Relaxed structures: Fm-3m Al(100) on I41/amd WB(001)

5 cells of Al(100) on 4 of WB(001), with [031] along [010]; the film is strained by −0.7% and −0.7% in the plane and +0.9% along its normal. The learned potential PET-MAD placed the film on the substrate, for up to three pairs of terminations. DFT then relaxed up to 6 Å on each side of the interface, with the rest of the substrate held and the rest of the film rigid, and the same atoms of each slab alone.

The interface (Al30B24W24), relaxed in r2SCAN+rVV10:
78
Lattice="6.2467 0 0 0 6.2467 0 0 0 38.4" pbc="T T F"
B 1.561 3.122 7.618
B 4.684 3.122 7.618
B 1.561 6.245 7.618
B 4.684 6.245 7.618
W -0.001 1.559 8.104
W 3.123 1.559 8.104
W -0.001 4.683 8.104
W 3.123 4.683 8.104
W 1.561 3.121 9.923
W 4.684 3.121 9.923
W 1.561 6.244 9.923
W 4.684 6.244 9.923
B 3.121 1.56 10.556
B 6.245 1.56 10.556
B 3.121 4.683 10.556
B 6.245 4.683 10.556
B 1.561 1.56 11.642
B 4.684 1.56 11.642
B 1.561 4.684 11.642
B 4.684 4.684 11.642
W 3.121 3.122 12.339
W 6.245 3.122 12.339
W 3.121 6.246 12.339
W 6.245 6.246 12.339
W 1.559 1.562 14.098
W 4.684 1.56 14.098
W 1.558 4.684 14.109
W 4.685 4.684 14.109
B 3.12 0 14.804
B 3.122 3.122 14.805
B 6.245 3.124 14.819
B 6.244 6.245 14.819
B 3.121 1.561 15.855
B 6.245 1.561 15.858
B 3.121 4.684 15.868
B 6.244 4.684 15.884
W 1.571 0.02 16.531
W 4.669 0.02 16.533
W 1.573 3.102 16.533
W 4.67 3.102 16.533
W 6.243 1.562 18.401
W 3.12 4.685 18.393
W 6.244 4.684 18.384
W 3.12 1.561 18.508
B 1.534 6.241 18.846
B 1.554 3.148 18.851
B 4.706 3.129 18.854
B 4.688 6.221 18.851
Al 4.975 1.134 20.734
Al 1.238 2.008 20.74
Al 3.547 3.438 20.736
Al 2.666 5.94 20.736
Al 6.224 4.695 20.964
Al 0.627 0.324 22.803
Al 3.103 1.569 22.792
Al 5.579 2.816 22.8
Al 1.855 4.044 22.797
Al 4.351 5.343 22.798
Al 4.978 0.939 24.776
Al 1.227 2.202 24.776
Al 3.735 3.447 24.775
Al 6.226 4.694 24.791
Al 2.469 5.94 24.776
Al 0.604 0.321 26.778
Al 3.102 1.57 26.778
Al 5.601 2.82 26.778
Al 1.853 4.069 26.778
Al 4.351 5.318 26.778
Al 4.973 0.944 28.802
Al 1.225 2.194 28.802
Al 3.724 3.443 28.802
Al 6.223 4.692 28.802
Al 2.475 5.942 28.802
Al 0.601 0.319 30.841
Al 3.1 1.568 30.841
Al 5.599 2.818 30.841
Al 1.851 4.067 30.841
Al 4.349 5.316 30.841

The strained slab of Fm-3m Al(100) alone (Al30), relaxed in r2SCAN+rVV10:
30
Lattice="6.2467 0 0 0 6.2467 0 0 0 24" pbc="T T F"
Al 4.974 0.95 7.07
Al 1.226 2.199 7.07
Al 3.724 3.448 7.07
Al 6.223 4.698 7.07
Al 2.475 5.947 7.07
Al 0.601 0.325 9.071
Al 3.1 1.575 9.071
Al 5.598 2.824 9.071
Al 1.85 4.073 9.071
Al 4.349 5.323 9.071
Al 4.974 0.95 11.046
Al 1.226 2.199 11.046
Al 3.724 3.449 11.046
Al 6.223 4.698 11.046
Al 2.475 5.947 11.046
Al 0.601 0.326 13.014
Al 3.1 1.575 13.014
Al 5.598 2.824 13.014
Al 1.85 4.074 13.014
Al 4.349 5.323 13.014
Al 4.971 0.949 15.039
Al 1.223 2.198 15.039
Al 3.722 3.447 15.039
Al 6.22 4.697 15.039
Al 2.472 5.946 15.039
Al 0.599 0.323 17.078
Al 3.098 1.573 17.078
Al 5.596 2.822 17.078
Al 1.848 4.071 17.078
Al 4.347 5.321 17.078
